Relaxed structures: P63/mmc Er(0001) on R-3m PdCoO2(01-12)

8 cells of Er(0001) on 5 of PdCoO2(01-12), with [1-100] along [01-1-1]; the film is strained by −0.8% and −1.3% in the plane and +0.9% along its normal. The learned potential PET-MAD placed the film on the substrate, for up to three pairs of terminations. DFT then relaxed up to 6 Å on each side of the interface, with the rest of the substrate held and the rest of the film rigid, and the same atoms of each slab alone.

The interface (Co25Er40O50Pd25), relaxed in r2SCAN+rVV10:
140
Lattice="0 6.133 0 -14.0851 0 0 0 0 38.4" pbc="T T F"
O -12.676 2.368 7.293
O -9.859 2.368 7.293
O -7.042 2.368 7.293
O -4.225 2.368 7.293
O -1.408 2.368 7.293
Co -11.267 3.41 7.836
Co -8.45 3.41 7.836
Co -5.633 3.41 7.836
Co -2.816 3.41 7.836
Co 0.001 3.41 7.836
Pd -12.674 0.484 7.864
Pd -9.857 0.484 7.864
Pd -7.04 0.484 7.864
Pd -4.223 0.484 7.864
Pd -1.406 0.484 7.864
O -12.675 4.635 8.28
O -9.858 4.635 8.28
O -7.041 4.635 8.28
O -4.224 4.635 8.28
O -1.407 4.635 8.28
O -11.268 3.045 9.639
O -8.45 3.045 9.639
O -5.633 3.045 9.639
O -2.816 3.045 9.639
O 0.001 3.045 9.639
Co -12.677 4.186 10.142
Co -9.86 4.186 10.142
Co -7.043 4.186 10.142
Co -4.226 4.186 10.142
Co -1.409 4.186 10.142
Pd -11.267 1.116 10.171
Pd -8.45 1.116 10.171
Pd -5.633 1.116 10.171
Pd -2.816 1.116 10.171
Pd 0.001 1.116 10.171
O -11.267 5.323 10.68
O -8.45 5.323 10.68
O -5.633 5.323 10.68
O -2.816 5.323 10.68
O 0.001 5.323 10.68
O -12.675 3.7 11.975
O -9.858 3.7 11.975
O -7.041 3.7 11.975
O -4.224 3.7 11.975
O -1.407 3.7 11.975
Pd -12.677 1.773 12.504
Pd -9.86 1.773 12.504
Pd -7.043 1.773 12.504
Pd -4.226 1.773 12.504
Pd -1.409 1.773 12.504
Co -11.268 4.839 12.504
Co -8.451 4.839 12.504
Co -5.634 4.839 12.504
Co -2.817 4.839 12.504
Co 0 4.839 12.504
O -12.683 5.984 12.997
O -9.853 5.984 12.998
O -7.034 5.98 13.049
O -1.417 5.98 13.048
O -4.226 5.98 13.069
O -11.268 4.384 14.305
O -8.444 4.364 14.324
O -0.006 4.364 14.324
O -5.626 4.343 14.351
O -2.824 4.343 14.35
Pd -11.268 2.447 14.75
Pd -8.423 2.422 14.781
Pd -5.622 2.397 14.845
Pd -2.829 2.397 14.845
Pd -0.028 2.423 14.781
Co -12.676 5.533 14.81
Co -9.86 5.533 14.81
Co -7.033 5.499 14.88
Co -4.225 5.495 14.92
Co -1.417 5.499 14.88
O -11.268 0.548 15.234
O -8.428 0.523 15.314
O -0.022 0.523 15.313
O -5.631 0.497 15.437
O -2.819 0.498 15.436
O -12.609 5.069 16.634
O -9.928 5.068 16.634
O -7.095 4.955 16.799
O -1.355 4.956 16.797
O -4.225 4.962 16.865
Pd -12.666 3.137 17.084
Pd -9.87 3.135 17.082
Co -11.268 0.114 17.218
Co -13.973 6.123 17.249
Pd -7.095 2.89 17.252
Pd -4.225 2.878 17.321
Pd -1.355 2.891 17.25
Co -8.563 6.122 17.25
Co -5.706 6.053 17.447
Co -2.743 6.053 17.446
O -12.646 1.235 17.594
O -9.89 1.234 17.595
O -4.224 0.941 18.239
O -7.235 0.965 18.155
O -1.215 0.966 18.151
Er -11.26 4.531 19.045
Er -7.534 4.771 19.122
Er -0.911 4.771 19.12
Er -4.222 4.828 19.216
Er -13.259 1.471 19.523
Er -9.267 1.472 19.521
Er -5.845 1.698 19.583
Er -2.6 1.698 19.583
Er -13.03 3.765 22.254
Er -9.487 3.764 22.254
Er -5.973 3.822 22.322
Er -2.458 3.822 22.321
Er -11.26 0.64 22.359
Er -7.713 0.705 22.454
Er -4.217 0.73 22.486
Er -0.722 0.706 22.453
Er -13.019 1.739 25.113
Er -9.498 1.739 25.113
Er -5.976 1.739 25.113
Er -2.455 1.739 25.113
Er -11.258 4.805 25.113
Er -7.737 4.805 25.113
Er -4.216 4.805 25.113
Er -0.695 4.805 25.113
Er -11.258 0.713 28.027
Er -7.737 0.713 28.027
Er -4.216 0.713 28.027
Er -0.694 0.713 28.027
Er -13.019 3.78 28.027
Er -9.498 3.78 28.027
Er -5.976 3.78 28.027
Er -2.455 3.78 28.027
Er -13.019 1.755 30.823
Er -9.497 1.755 30.823
Er -5.976 1.755 30.823
Er -2.455 1.755 30.823
Er -11.258 4.822 30.823
Er -7.737 4.822 30.823
Er -4.215 4.822 30.823
Er -0.694 4.822 30.823

The strained slab of P63/mmc Er(0001) alone (Er40), relaxed in r2SCAN+rVV10:
40
Lattice="0 6.133 0 -14.0851 0 0 0 0 25.6" pbc="T T F"
Er -13.004 1.732 7.306
Er -9.482 1.732 7.301
Er -5.961 1.732 7.31
Er -2.44 1.732 7.305
Er -11.243 4.798 7.311
Er -7.722 4.798 7.305
Er -4.201 4.798 7.307
Er -0.679 4.798 7.307
Er -11.242 0.694 10.03
Er -7.722 0.694 10.03
Er -4.2 0.694 10.031
Er -0.679 0.694 10.03
Er -13.004 3.761 10.032
Er -9.482 3.76 10.031
Er -5.961 3.761 10.031
Er -2.44 3.76 10.031
Er -13.002 1.729 12.814
Er -9.481 1.729 12.814
Er -5.959 1.729 12.814
Er -2.438 1.729 12.814
Er -11.241 4.795 12.814
Er -7.72 4.795 12.814
Er -4.199 4.795 12.814
Er -0.677 4.795 12.814
Er -11.241 0.703 15.727
Er -7.72 0.703 15.727
Er -4.198 0.703 15.727
Er -0.677 0.703 15.727
Er -13.002 3.77 15.727
Er -9.48 3.77 15.727
Er -5.959 3.77 15.727
Er -2.438 3.77 15.727
Er -13.001 1.745 18.524
Er -9.48 1.745 18.524
Er -5.959 1.745 18.524
Er -2.438 1.745 18.524
Er -11.241 4.812 18.524
Er -7.719 4.812 18.524
Er -4.198 4.812 18.524
Er -0.677 4.812 18.524
